Relaxed surfaces of Sc2Hf3Ge4 (Pnma)

Miller indices refer to the conventional cell with roughly a = 7.0 Å, b = 13.6 Å, c = 7.2 Å. A slab's termination, or an adsorbate's site, needn't be the most stable one. Unless it was free, the lattice is the bulk crystal's, which may come from another functional.

A (101) slab (48 Ge, 36 Hf and 24 Sc atoms, net moment 12.5 μB), relaxed in r2SCAN+rVV10:
108
Lattice="10.0854 0 0 0 13.489 0 0 0 30.6636" pbc="T T F"
Ge 4.157 10.117 7.656
Ge 0.255 10.117 8.636
Ge 7.67 10.117 8.699
Ge 8.237 0.743 8.908
Ge 8.237 6.002 8.908
Sc 5.793 8.126 8.865
Hf 2.375 8.483 8.859
Hf 2.375 11.751 8.859
Sc 5.793 12.107 8.865
Ge 3.698 0.664 9.039
Sc 0.857 1.059 8.976
Sc 0.857 5.685 8.976
Ge 3.698 6.081 9.039
Hf 3.472 3.372 9.331
Hf 8.486 3.372 9.302
Hf 5.972 1.645 10.146
Hf 5.972 5.1 10.146
Hf 9.029 8.314 10.23
Ge 4.137 10.117 10.216
Hf 9.029 11.92 10.23
Ge 0.885 3.372 10.363
Ge 1.278 7.345 11.187
Ge 1.278 12.889 11.187
Hf 1.545 10.117 11.282
Hf 6.606 10.117 11.293
Ge 6.678 7.307 11.518
Ge 6.678 12.926 11.518
Sc 9.264 1.329 11.846
Hf 2.662 1.645 11.768
Hf 2.662 5.1 11.768
Sc 9.264 5.415 11.846
Ge 4.731 3.372 11.866
Ge 7.4 3.372 11.864
Sc 4.034 8.086 12.075
Sc 4.034 12.148 12.075
Ge 9.16 10.117 12.442
Ge 0.933 3.372 13.069
Sc 6.039 1.324 13.59
Sc 6.039 5.42 13.59
Sc 0.78 8.108 13.824
Hf 7.443 8.418 13.81
Ge 2.666 10.117 13.764
Ge 5.323 10.117 13.759
Hf 7.443 11.816 13.81
Sc 0.78 12.126 13.824
Ge 3.403 0.571 14.106
Ge 3.403 6.174 14.106
Hf 3.5 3.372 14.348
Hf 8.533 3.372 14.36
Ge 8.784 0.566 14.477
Ge 8.784 6.178 14.477
Hf 1.029 1.648 15.158
Hf 1.029 5.096 15.158
Ge 9.192 10.117 15.214
Ge 5.985 3.372 15.449
Hf 4.063 8.393 15.506
Hf 4.063 11.841 15.506
Ge 6.393 7.311 16.187
Ge 6.393 12.923 16.187
Hf 1.592 10.117 16.316
Hf 6.644 10.117 16.304
Ge 1.689 7.315 16.557
Ge 1.689 12.918 16.557
Sc 4.312 1.363 16.839
Sc 4.312 5.381 16.839
Hf 7.734 1.673 16.854
Ge 2.426 3.372 16.899
Ge 9.854 3.372 16.905
Hf 7.734 5.071 16.854
Sc 9.138 8.069 17.074
Sc 9.138 12.165 17.074
Ge 4.159 10.117 17.595
Ge 6.017 3.372 18.222
Sc 1.058 1.341 18.588
Sc 1.058 5.403 18.588
Sc 5.913 8.074 18.817
Ge 0.361 10.117 18.798
Ge 7.778 10.117 18.799
Sc 5.913 12.16 18.817
Hf 2.43 8.389 18.896
Hf 2.43 11.844 18.896
Ge 8.5 0.563 19.146
Ge 8.5 6.182 19.146
Hf 3.547 3.372 19.381
Hf 8.572 3.372 19.371
Ge 3.814 0.6 19.477
Ge 3.814 6.144 19.477
Ge 4.206 10.117 20.301
Hf 6.148 1.569 20.434
Ge 0.955 3.372 20.447
Hf 6.148 5.175 20.434
Hf 9.205 8.389 20.518
Hf 9.205 11.844 20.518
Hf 1.62 10.117 21.333
Hf 6.691 10.117 21.362
Ge 1.394 7.408 21.624
Ge 1.394 12.825 21.624
Sc 4.235 7.804 21.687
Sc 4.235 12.43 21.687
Sc 9.384 1.382 21.799
Hf 2.717 1.739 21.805
Hf 2.717 5.006 21.805
Sc 9.384 5.363 21.799
Ge 6.94 7.487 21.756
Ge 6.94 12.746 21.756
Ge 4.837 3.372 22.028
Ge 7.508 3.372 21.964
Ge 0.935 3.372 23.007

A (010) slab (16 Ge, 12 Hf and 8 Sc atoms, net moment 5.7 μB), relaxed in r2SCAN+rVV10:
36
Lattice="7.0965 0 0 0 7.1662 0 0 0 27.3545" pbc="T T F"
Ge 1.367 3.683 7.53
Ge 4.915 7.066 7.53
Sc 0.167 1.242 8.332
Sc 3.715 2.341 8.332
Hf 6.194 4.84 8.475
Hf 2.645 5.909 8.475
Hf 4.925 0.003 10.324
Ge 2.34 1.006 10.31
Ge 5.888 2.577 10.31
Hf 1.376 3.58 10.324
Ge 4.022 4.46 10.273
Ge 0.474 6.289 10.273
Hf 6.138 4.776 12.019
Hf 2.589 5.973 12.019
Sc 0.166 1.262 12.331
Sc 3.714 2.321 12.331
Ge 1.472 3.822 13.115
Ge 5.02 6.928 13.115
Ge 2.077 0.238 14.239
Ge 5.625 3.345 14.239
Sc 3.383 4.845 15.023
Sc 6.931 5.904 15.023
Hf 4.507 1.193 15.335
Hf 0.959 2.39 15.335
Hf 5.72 3.586 17.031
Ge 1.209 4.589 17.044
Ge 4.757 6.16 17.044
Hf 2.172 7.163 17.031
Ge 6.623 0.877 17.081
Ge 3.075 2.706 17.081
Hf 4.451 1.257 18.879
Hf 0.903 2.326 18.879
Sc 3.382 4.825 19.022
Sc 6.93 5.924 19.022
Ge 2.182 0.1 19.824
Ge 5.73 3.483 19.824

A (121) slab (48 Ge, 36 Hf and 24 Sc atoms, net moment 16.9 μB), relaxed in r2SCAN+rVV10:
108
Lattice="10.0854 0 0 -0.0986 16.8422 0 0 0 27.8208" pbc="T T F"
Ge 8.487 11.066 7.775
Ge 0.626 14.508 8.001
Hf 2.208 16.577 8.307
Ge 0.146 5.78 8.494
Sc 9.253 8.473 8.535
Sc 9.154 0.049 8.641
Ge 7.728 5.912 8.575
Ge 1.834 9.487 8.582
Ge 1.215 2.052 8.75
Hf 0.722 11.852 8.763
Hf 8.944 3.332 8.939
Ge 6.685 1.785 8.968
Hf 8.282 13.681 9.046
Hf 3.18 13.847 9.126
Hf 2.147 7.124 9.612
Ge 4.01 5.116 9.675
Ge 5.685 13.129 9.894
Sc 3.995 2.186 10.049
Sc 5.791 7.375 9.951
Sc 3.948 10.629 10.036
Sc 5.824 15.923 9.961
Hf 7.425 10.888 10.132
Hf 1.518 4.255 10.437
Hf 6.476 4.314 10.423
Ge 3.163 16.177 10.651
Hf 0.731 14.671 10.805
Hf 9.081 6.151 11.024
Ge 8.509 15.906 11.035
Ge 9.563 12.249 11.186
Ge 2.159 12.309 11.211
Ge 8.221 8.673 11.331
Sc 0.755 1.058 11.421
Sc 0.795 9.584 11.408
Hf 7.348 1.405 11.578
Ge 9.134 3.51 11.587
Ge 3.485 8.431 11.621
Ge 1.262 6.598 12.235
Ge 5.696 11.559 12.168
Hf 7.462 13.623 12.164
Sc 4.05 13.983 12.387
Ge 5.296 2.855 12.544
Sc 3.98 5.491 12.501
Ge 6.626 6.376 12.458
Ge 2.594 2.834 12.565
Hf 5.815 8.936 12.809
Ge 6.245 15.922 12.888
Hf 4.053 0.42 12.965
Ge 1.564 15.711 13.145
Hf 3.264 10.784 13.213
Hf 8.314 10.782 13.182
Hf 7.409 4.148 13.614
Ge 9.163 1.908 13.726
Sc 0.804 12.926 13.796
Sc 0.749 4.428 13.88
Sc 9.139 7.649 13.941
Sc 8.986 15.994 14.025
Ge 0.725 10.17 14.095
Hf 2.479 7.929 14.207
Hf 1.574 1.295 14.639
Hf 6.624 1.294 14.608
Ge 8.226 13.209 14.676
Hf 5.835 11.658 14.856
Ge 3.545 12.998 14.933
Hf 4.073 3.141 15.012
Sc 5.908 6.587 15.319
Ge 4.592 9.222 15.277
Ge 7.294 9.243 15.256
Ge 3.263 5.701 15.362
Sc 5.74 14.937 15.434
Ge 8.626 5.48 15.585
Ge 4.192 0.518 15.653
Hf 2.327 15.296 15.657
Ge 6.404 3.647 16.2
Ge 0.754 8.568 16.234
Hf 2.54 10.672 16.243
Sc 9.094 2.493 16.413
Sc 9.133 11.019 16.4
Ge 1.667 3.405 16.489
Ge 7.631 16.61 16.61
Ge 0.227 16.67 16.634
Hf 0.807 5.926 16.797
Ge 1.281 13.013 16.786
Hf 9.059 14.248 17.016
Ge 6.627 12.743 17.17
Hf 3.412 7.764 17.398
Hf 8.37 7.823 17.384
Hf 2.464 1.189 17.689
Sc 5.94 1.448 17.785
Sc 5.894 9.891 17.772
Sc 4.097 4.702 17.87
Sc 3.966 12.996 17.86
Ge 4.105 15.79 17.927
Ge 5.879 6.961 18.146
Hf 7.741 4.954 18.208
Hf 6.609 15.072 18.695
Hf 1.508 15.239 18.775
Hf 0.944 8.745 18.882
Ge 3.203 10.293 18.853
Hf 9.167 0.225 19.058
Ge 8.674 10.026 19.071
Ge 8.054 2.591 19.238
Ge 2.161 6.166 19.246
Sc 0.734 12.028 19.18
Sc 0.636 3.604 19.286
Ge 9.743 6.297 19.327
Hf 7.581 12.343 19.513
Ge 9.163 14.412 19.819
Ge 1.401 1.011 20.045

A (101) slab (48 Ge, 36 Hf and 24 Sc atoms, net moment 11.6 μB), relaxed in r2SCAN+rVV10:
108
Lattice="10.0854 0 0 0 13.489 0 0 0 29.5911" pbc="T T F"
Ge 5.944 3.372 7.577
Ge 0.235 10.117 8.072
Ge 7.621 10.117 8.149
Ge 8.281 0.692 8.387
Sc 0.863 1.018 8.424
Sc 0.863 5.726 8.424
Ge 8.281 6.052 8.387
Sc 5.828 8.113 8.453
Hf 2.255 8.457 8.487
Hf 2.255 11.777 8.487
Sc 5.828 12.12 8.453
Ge 3.702 0.575 8.587
Hf 3.503 3.372 8.631
Hf 8.441 3.372 8.613
Ge 3.702 6.17 8.587
Ge 4.123 10.117 9.521
Hf 5.994 1.599 9.619
Hf 5.994 5.146 9.619
Ge 0.888 3.372 9.736
Hf 9.026 8.32 9.7
Hf 9.026 11.913 9.7
Ge 1.232 7.334 10.74
Ge 1.232 12.899 10.74
Hf 1.53 10.117 10.799
Hf 6.579 10.117 10.778
Ge 6.677 7.341 11.018
Ge 6.677 12.893 11.018
Hf 2.68 1.651 11.182
Hf 2.68 5.094 11.182
Sc 9.278 1.34 11.285
Ge 4.741 3.372 11.294
Ge 7.429 3.372 11.271
Sc 9.278 5.404 11.285
Sc 4.014 8.139 11.538
Sc 4.014 12.095 11.538
Ge 9.137 10.117 11.931
Ge 0.947 3.372 12.498
Sc 6.062 1.316 13.043
Sc 6.062 5.429 13.043
Ge 5.306 10.117 13.246
Sc 0.757 8.124 13.34
Hf 7.433 8.421 13.319
Ge 2.651 10.117 13.265
Hf 7.433 11.813 13.319
Sc 0.757 12.11 13.34
Ge 3.416 0.561 13.524
Ge 3.416 6.183 13.524
Hf 3.509 3.372 13.767
Hf 8.548 3.372 13.78
Ge 8.803 0.574 13.918
Ge 8.803 6.171 13.918
Hf 1.053 1.641 14.601
Hf 1.053 5.104 14.601
Ge 9.179 10.117 14.718
Ge 5.999 3.372 14.873
Hf 4.039 8.385 14.99
Hf 4.039 11.848 14.99
Ge 6.375 7.318 15.673
Ge 6.375 12.915 15.673
Hf 1.583 10.117 15.824
Hf 6.629 10.117 15.811
Ge 1.676 7.306 16.067
Ge 1.676 12.928 16.067
Sc 4.335 1.379 16.251
Hf 7.745 1.676 16.272
Ge 2.441 3.372 16.326
Ge 9.872 3.372 16.345
Hf 7.745 5.068 16.272
Sc 4.335 5.365 16.251
Sc 9.116 8.06 16.549
Sc 9.116 12.173 16.549
Ge 4.145 10.117 17.093
Ge 6.04 3.372 17.66
Sc 1.078 1.394 18.053
Sc 1.078 5.35 18.053
Sc 5.899 8.085 18.306
Ge 0.351 10.117 18.298
Ge 7.748 10.117 18.32
Sc 5.899 12.149 18.306
Hf 2.412 8.395 18.409
Hf 2.412 11.838 18.409
Ge 8.501 0.596 18.573
Ge 8.501 6.148 18.573
Hf 3.562 3.372 18.792
Hf 8.598 3.372 18.813
Ge 3.86 0.59 18.851
Ge 3.86 6.155 18.851
Hf 6.152 1.576 19.891
Hf 6.152 5.169 19.891
Ge 4.204 10.117 19.855
Hf 9.183 8.343 19.972
Hf 9.183 11.89 19.972
Ge 0.969 3.372 20.07
Ge 1.39 7.319 21.005
Hf 1.589 10.117 20.96
Hf 6.737 10.117 20.978
Ge 1.39 12.914 21.005
Sc 9.35 1.369 21.138
Hf 2.837 1.712 21.104
Hf 2.837 5.032 21.104
Sc 9.35 5.376 21.138
Ge 6.897 7.437 21.204
Sc 4.229 7.763 21.167
Sc 4.229 12.471 21.167
Ge 6.897 12.797 21.204
Ge 7.556 3.372 21.442
Ge 4.857 3.372 21.519
Ge 9.234 10.117 22.014

A (120) slab (48 Ge, 36 Hf and 24 Sc atoms, net moment 9.4 μB), relaxed in r2SCAN+rVV10:
108
Lattice="7.1662 0 0 0 19.5805 0 0 0 29.0451" pbc="T T F"
Ge 6.239 2.359 7.275
Hf 4.954 4.572 7.817
Ge 6.771 6.41 7.786
Hf 5.924 19.267 7.842
Hf 3.615 1.845 8.066
Ge 4.723 11.564 8.102
Sc 4.925 8.464 8.262
Ge 3.158 15.391 8.527
Ge 7.038 16.909 8.489
Sc 2.303 18.291 8.478
Ge 1.017 1.224 8.687
Sc 1.195 4.232 8.734
Hf 0.032 10.911 8.712
Sc 5.708 14.049 8.799
Hf 2.484 12.865 9.039
Ge 2.725 10.161 9.132
Ge 3.36 6.336 9.157
Hf 1.198 7.919 9.156
Ge 4.399 0.029 9.959
Hf 5.976 2.264 10.081
Hf 4.826 16.864 10.064
Ge 3.776 3.742 10.193
Ge 6.165 9.084 10.541
Sc 5.906 6.027 10.599
Ge 0.296 12.961 10.581
Hf 0.001 18.944 10.554
Sc 1.245 15.753 10.658
Ge 3.796 14.33 10.936
Sc 4.87 11.479 11.053
Sc 2.268 1.626 11.208
Hf 3.581 8.363 11.176
Ge 2.535 18.182 11.261
Hf 1.253 10.473 11.483
Ge 0.251 3.928 11.593
Hf 2.349 5.543 11.623
Ge 0.839 7.751 11.859
Ge 6.327 16.967 12.311
Hf 5.992 14.221 12.508
Ge 6.915 1.206 12.635
Hf 4.788 19.181 12.646
Hf 3.593 16.306 12.943
Sc 4.864 3.544 13.007
Ge 4.62 6.548 12.997
Sc 2.302 13.178 13.04
Ge 3.339 10.41 13.103
Ge 6.928 11.7 13.405
Sc 5.907 8.947 13.525
Ge 1.046 15.592 13.606
Sc 1.246 18.61 13.648
Hf 0 5.844 13.689
Ge 3.347 1.431 13.967
Hf 1.212 2.984 14.06
Hf 2.387 7.925 14.06
Ge 2.74 5.205 14.32
Ge 4.426 14.376 14.725
Hf 4.779 11.656 14.985
Hf 5.954 16.596 14.985
Ge 3.819 18.15 15.078
Sc 5.92 0.971 15.397
Ge 6.12 3.988 15.439
Hf 0 13.737 15.356
Sc 1.259 10.633 15.52
Ge 0.238 7.88 15.64
Ge 3.827 9.171 15.942
Sc 4.865 6.402 16.005
Ge 2.546 13.033 16.048
Sc 2.302 16.036 16.038
Hf 3.573 3.274 16.102
Hf 2.378 0.399 16.4
Ge 0.251 18.375 16.41
Hf 1.174 5.36 16.537
Ge 0.839 2.614 16.734
Ge 6.327 11.829 17.186
Hf 4.818 14.037 17.422
Ge 6.915 15.652 17.452
Hf 5.913 9.107 17.562
Ge 4.631 1.398 17.784
Sc 4.898 17.954 17.837
Hf 3.586 11.218 17.869
Sc 2.296 8.101 17.992
Ge 3.37 5.251 18.109
Sc 5.921 3.827 18.387
Sc 1.261 13.554 18.446
Hf -0.001 0.636 18.491
Ge 6.87 6.619 18.464
Ge 1.001 10.496 18.504
Ge 3.39 15.838 18.852
Hf 2.34 2.716 18.981
Hf 1.19 17.316 18.964
Ge 2.767 19.552 19.086
Ge 4.441 9.42 19.913
Hf 5.968 11.661 19.889
Ge 3.806 13.245 19.888
Hf 4.682 6.715 20.006
Sc 1.458 5.532 20.246
Hf 7.134 8.669 20.333
Sc 5.971 15.349 20.312
Ge 6.15 18.356 20.359
Ge 4.008 4.19 20.518
Sc 4.863 1.289 20.567
Ge 0.129 2.672 20.556
Sc 2.241 11.116 20.783
Ge 2.443 8.017 20.943
Hf 3.551 17.736 20.979
Hf 1.243 0.313 21.203
Hf 2.213 15.009 21.228
Ge 0.395 13.17 21.259
Ge 0.928 17.221 21.77

A (011) slab (32 Ge, 24 Hf and 16 Sc atoms, net moment 11.3 μB), relaxed in r2SCAN+rVV10:
72
Lattice="7.0965 0 0 0 15.2744 0 0 0 26.6921" pbc="T T F"
Ge 1.216 4.199 7.597
Ge 2.333 11.836 7.597
Ge 5.883 0.711 7.707
Ge 4.762 8.348 7.707
Sc 3.472 6.026 7.839
Sc 0.077 13.663 7.839
Hf 1.315 1.376 8.505
Hf 2.233 9.013 8.505
Sc 6.995 6.569 8.556
Sc 3.65 14.206 8.556
Hf 6.127 3.332 8.791
Hf 4.518 10.97 8.791
Ge 3.979 1.663 9.259
Ge 6.665 9.3 9.259
Hf 2.581 3.923 9.901
Hf 0.967 11.56 9.901
Ge 5.025 5.308 10.197
Ge 2.125 6.604 10.197
Ge 5.62 12.945 10.197
Ge 1.424 14.241 10.197
Hf 6.083 0.329 10.502
Hf 4.562 7.966 10.502
Ge 0.437 2.571 10.981
Ge 3.111 10.209 10.981
Hf 2.586 0.927 11.486
Hf 0.962 8.564 11.486
Hf 4.88 2.978 11.745
Hf 5.765 10.615 11.745
Sc 0.135 5.378 11.923
Sc 3.414 13.016 11.923
Ge 2.328 3.478 12.7
Ge 1.22 11.115 12.7
Ge 4.985 0.384 12.899
Sc 3.702 5.869 12.865
Ge 5.659 8.021 12.899
Sc 6.942 13.506 12.865
Sc 0.154 1.769 13.827
Ge 1.437 7.253 13.793
Sc 3.394 9.406 13.827
Ge 2.111 14.891 13.793
Ge 5.876 4.159 13.993
Ge 4.768 11.796 13.993
Sc 3.683 2.259 14.769
Sc 6.962 9.896 14.769
Hf 1.331 4.659 14.947
Hf 2.217 12.297 14.947
Hf 6.134 6.71 15.206
Hf 4.511 14.347 15.206
Ge 3.985 5.066 15.711
Ge 6.66 12.703 15.711
Hf 2.534 7.308 16.19
Hf 1.014 14.945 16.19
Ge 5.673 1.033 16.495
Ge 1.477 2.33 16.495
Ge 4.972 8.671 16.495
Ge 2.071 9.967 16.495
Hf 6.129 3.715 16.791
Hf 4.515 11.352 16.791
Ge 0.431 5.974 17.433
Ge 3.117 13.611 17.433
Hf 2.579 4.305 17.901
Hf 0.969 11.942 17.901
Sc 3.447 1.069 18.137
Sc 0.101 8.706 18.137
Hf 4.863 6.261 18.188
Hf 5.781 13.898 18.188
Sc 7.02 1.611 18.853
Sc 3.625 9.249 18.853
Ge 2.335 6.927 18.985
Ge 1.214 14.564 18.985
Ge 4.764 3.438 19.095
Ge 5.881 11.076 19.095

A (100) slab (32 Ge, 24 Hf and 16 Sc atoms, net moment 2.4 μB), relaxed in r2SCAN+rVV10:
72
Lattice="7.1662 0 0 0 13.489 0 0 0 30.0949" pbc="T T F"
Ge 2.836 3.372 7.659
Sc 4.794 1.365 8.306
Sc 4.794 5.38 8.306
Hf 1.237 1.677 9.106
Hf 1.237 5.067 9.106
Ge 6.797 7.257 9.108
Ge 6.797 12.976 9.108
Hf 0.069 10.117 9.205
Ge 6.205 3.372 9.393
Ge 2.588 10.117 10.04
Hf 4.766 8.486 10.35
Hf 4.766 11.747 10.35
Ge 3.318 0.588 10.367
Hf 3.602 3.372 10.395
Ge 3.318 6.157 10.367
Ge 0.855 3.372 11.233
Sc 1.265 8.017 11.442
Sc 1.265 12.217 11.442
Sc 5.899 1.294 11.551
Sc 5.899 5.451 11.551
Ge 6.38 10.117 11.76
Hf 2.342 1.682 12.676
Hf 2.342 5.063 12.676
Hf 3.577 10.117 12.685
Ge 3.826 7.309 12.805
Ge 3.826 12.924 12.805
Ge 4.629 3.372 12.925
Ge 1.054 10.117 13.664
Ge 0.229 0.559 13.768
Ge 0.229 6.186 13.768
Hf 0.01 3.372 13.88
Hf 5.959 8.429 13.893
Hf 5.959 11.805 13.893
Ge 2.752 3.372 14.791
Sc 4.856 1.285 15.05
Sc 4.856 5.46 15.05
Sc 2.31 8.029 15.045
Sc 2.31 12.204 15.045
Ge 4.414 10.117 15.304
Hf 1.208 1.684 16.202
Hf 1.208 5.06 16.202
Hf 7.157 10.117 16.215
Ge 6.937 7.303 16.326
Ge 6.937 12.93 16.326
Ge 6.112 3.372 16.431
Ge 2.537 10.117 17.17
Ge 3.34 0.565 17.29
Ge 3.34 6.18 17.29
Hf 3.589 3.372 17.41
Hf 4.824 8.426 17.419
Hf 4.824 11.807 17.419
Ge 0.787 3.372 18.335
Sc 1.268 8.038 18.544
Sc 1.268 12.195 18.544
Sc 5.901 1.272 18.653
Sc 5.901 5.472 18.653
Ge 6.311 10.117 18.862
Hf 2.4 1.742 19.745
Hf 2.4 5.003 19.745
Ge 3.848 7.332 19.728
Hf 3.565 10.117 19.7
Ge 3.848 12.901 19.728
Ge 4.578 3.372 20.055
Ge 0.961 10.117 20.702
Hf 7.097 3.372 20.89
Ge 0.37 0.513 20.986
Ge 0.37 6.232 20.986
Hf 5.929 8.422 20.989
Hf 5.929 11.812 20.989
Sc 2.373 8.109 21.789
Sc 2.373 12.124 21.789
Ge 4.33 10.117 22.435

A (111) slab (48 Ge, 36 Hf and 24 Sc atoms, net moment 16.3 μB), relaxed in r2SCAN+rVV10:
108
Lattice="10.0854 0 0 4.9934 14.4007 0 0 0 29.8284" pbc="T T F"
Ge 12.759 12.641 7.55
Ge 5.172 12.666 7.476
Hf 7.236 14.124 8.298
Sc 5.858 0.08 8.482
Hf 3.92 10.429 8.631
Ge 6.298 9.185 8.782
Ge 9.064 12.262 8.807
Hf 7.445 6.87 8.901
Ge 11.754 8.957 9.075
Ge 8.239 1.999 9.162
Ge 5.805 4.898 9.197
Sc 4.161 7.255 9.187
Ge 3.645 1.82 9.302
Sc 0.826 2.34 9.343
Hf 14.036 13.842 9.662
Hf 6.551 11.738 9.821
Hf 11.523 11.748 9.794
Sc 9.059 9.626 9.994
Hf 3.41 4.389 10.433
Hf 8.436 4.378 10.351
Hf 5.925 2.477 10.619
Sc 11.041 6.69 10.72
Ge 6.271 14.389 10.866
Ge 4.072 11.414 11.103
Ge 11.671 14.314 11.153
Ge 8.392 7.095 11.268
Ge 10.924 4.044 11.449
Sc 9.029 13.436 11.4
Sc 5.807 8.974 11.617
Hf 12.436 9.326 11.692
Hf 5.989 5.718 11.816
Ge 3.654 6.958 11.773
Sc 9.241 1.583 12.105
Hf 2.652 1.926 12.149
Ge 7.643 10.929 12.232
Ge 10.346 10.945 12.22
Ge 7.397 3.505 12.821
Ge 4.723 3.505 12.852
Hf 12.438 12.507 12.924
Sc 5.794 12.793 13.062
Hf 9.094 8.726 13.29
Hf 2.596 5.067 13.449
Sc 9.273 5.422 13.544
Ge 11.404 7.452 13.575
Ge 4.113 10.393 13.623
Sc 6.033 0.977 13.751
Ge 6.706 7.32 13.856
Ge 3.382 0.092 13.963
Ge 10.972 3.023 13.975
Ge 13.79 14.35 14.312
Hf 9.064 11.93 14.455
Hf 6.602 10.034 14.645
Hf 11.657 10.029 14.64
Sc 4.048 7.827 14.654
Hf 3.483 2.602 15.183
Hf 8.514 2.606 15.188
Sc 6.037 4.808 15.175
Hf 1.021 0.705 15.373
Ge 11.374 12.686 15.517
Ge 9.199 9.612 15.854
Ge 6.703 12.543 15.865
Ge 3.379 5.316 15.973
Sc 4.053 11.658 16.078
Ge 5.972 2.243 16.206
Ge 8.767 5.183 16.253
Sc 10.898 7.213 16.285
Hf 7.489 7.568 16.38
Hf 11.077 3.91 16.538
Sc 9.285 14.243 16.766
Hf 7.732 0.128 16.904
Ge 5.363 9.13 16.977
Ge 12.774 9.13 17.008
Ge 2.443 1.706 17.596
Ge 9.825 1.69 17.608
Hf 7.434 10.709 17.679
Sc 10.93 11.052 17.724
Hf 4.097 6.917 18.012
Hf 7.735 3.309 18.137
Ge 6.432 5.677 18.056
Sc 4.278 3.661 18.212
Ge 9.246 8.591 18.38
Sc 6.049 13.6 18.429
Ge 11.779 5.54 18.561
Ge 6.013 1.221 18.725
Ge 13.493 12.722 18.676
Ge 8.807 12.647 18.963
Sc 9.129 5.945 19.109
Hf 4.16 10.158 19.21
Hf 6.675 8.246 19.395
Hf 11.734 8.257 19.478
Sc 11.112 3.01 19.834
Hf 3.534 0.897 20.007
Hf 8.648 0.887 20.034
Hf 11.128 13.193 20.166
Sc 9.259 10.295 20.486
Ge 6.44 10.815 20.527
Sc 5.925 5.38 20.641
Ge 4.28 7.737 20.631
Ge 11.932 10.636 20.667
Ge 8.417 3.678 20.753
Hf 2.641 5.765 20.927
Ge 1.021 0.373 21.021
Ge 3.788 3.45 21.046
Hf 6.165 2.206 21.198
Sc 14.313 12.555 21.346
Hf 7.843 12.912 21.53
Ge 12.405 14.395 22.279
Ge 9.907 14.37 22.352

A (121) slab (48 Ge, 36 Hf and 24 Sc atoms, net moment 14.6 μB), relaxed in r2SCAN+rVV10:
108
Lattice="10.0854 0 0 -0.0986 16.8422 0 0 0 26.6861" pbc="T T F"
Ge 5.709 11.508 7.364
Ge 1.24 6.407 7.842
Hf 7.274 13.57 7.776
Ge 5.188 2.732 7.957
Ge 2.7 2.761 8.049
Sc 3.968 5.337 8.008
Ge 6.565 6.478 7.991
Sc 4.054 13.914 8.119
Hf 5.726 8.929 8.237
Ge 6.212 15.895 8.224
Hf 3.932 0.265 8.443
Hf 8.29 10.85 8.523
Ge 1.553 15.596 8.458
Hf 3.321 10.85 8.605
Hf 7.206 4.12 8.999
Ge 9.061 2.058 9.113
Sc 9.12 7.522 9.237
Ge 0.726 10.154 9.262
Sc 0.789 4.29 9.383
Hf 2.542 7.972 9.431
Sc 0.851 12.938 9.446
Sc 8.963 16.004 9.526
Hf 1.439 1.249 9.896
Hf 6.58 1.248 9.9
Ge 8.283 13.181 10.101
Hf 5.886 11.683 10.192
Hf 4.019 3.129 10.48
Ge 3.555 12.906 10.522
Ge 4.583 9.302 10.644
Ge 7.307 9.264 10.56
Ge 3.243 5.696 10.748
Sc 5.885 6.591 10.784
Sc 5.735 14.893 10.896
Ge 8.599 5.422 10.984
Ge 4.122 0.494 11.076
Hf 2.267 15.218 11.063
Ge 0.74 8.532 11.494
Ge 6.329 3.578 11.639
Hf 2.437 10.636 11.611
Sc 9.148 10.97 11.794
Sc 9.052 2.45 11.936
Ge 1.611 3.329 11.935
Ge 0.193 16.655 12.03
Ge 7.564 16.652 12.034
Hf 0.844 5.92 12.21
Ge 1.225 12.919 12.375
Hf 9.014 14.238 12.474
Hf 3.342 7.764 12.569
Hf 8.391 7.769 12.568
Ge 6.64 12.69 12.591
Hf 2.394 1.114 13.108
Sc 5.915 9.9 13.196
Ge 4.046 15.728 13.212
Sc 5.818 1.403 13.313
Sc 4.169 4.636 13.373
Ge 5.842 7.153 13.474
Sc 3.973 12.981 13.49
Hf 7.592 4.925 13.578
Ge 3.248 10.191 14.095
Hf 1.497 15.112 14.118
Hf 6.546 15.117 14.117
Hf 0.874 8.643 14.212
Ge 8.663 9.962 14.311
Hf 9.143 0.118 14.476
Ge 2.324 6.229 14.652
Ge 9.696 6.226 14.656
Ge 8.376 2.71 14.751
Sc 0.935 3.588 14.75
Sc 0.74 11.911 14.892
Ge 3.658 2.46 15.047
Hf 7.452 12.245 15.075
Ge 9.148 14.349 15.192
Ge 5.865 5.545 15.61
Hf 7.621 7.663 15.623
Ge 1.388 0.617 15.703
Sc 4.153 7.988 15.79
Ge 6.743 0.342 15.938
Sc 4.003 16.29 15.902
Ge 5.305 13.579 16.042
Ge 2.581 13.617 16.126
Hf 5.968 2.91 16.206
Ge 6.333 9.975 16.164
Hf 4.002 11.198 16.494
Ge 1.605 9.7 16.585
Hf 3.407 4.791 16.786
Hf 8.548 4.79 16.791
Sc 0.925 6.877 17.16
Sc 9.037 9.942 17.241
Sc 9.198 1.748 17.303
Hf 7.346 14.909 17.256
Ge 9.162 12.726 17.424
Sc 0.768 15.359 17.449
Ge 0.926 3.981 17.573
Hf 2.781 1.919 17.687
Hf 6.567 12.031 18.081
Hf 6.055 5.774 18.243
Ge 8.335 7.285 18.228
Hf 1.598 12.031 18.163
Hf 4.162 13.951 18.45
Ge 3.677 6.986 18.462
Ge 7.287 3.278 18.637
Sc 5.834 8.966 18.567
Sc 6.019 0.701 18.679
Ge 4.799 3.307 18.729
Ge 3.323 16.402 18.695
Ge 8.648 16.474 18.844
Hf 2.614 9.311 18.91
Ge 4.179 11.372 19.322
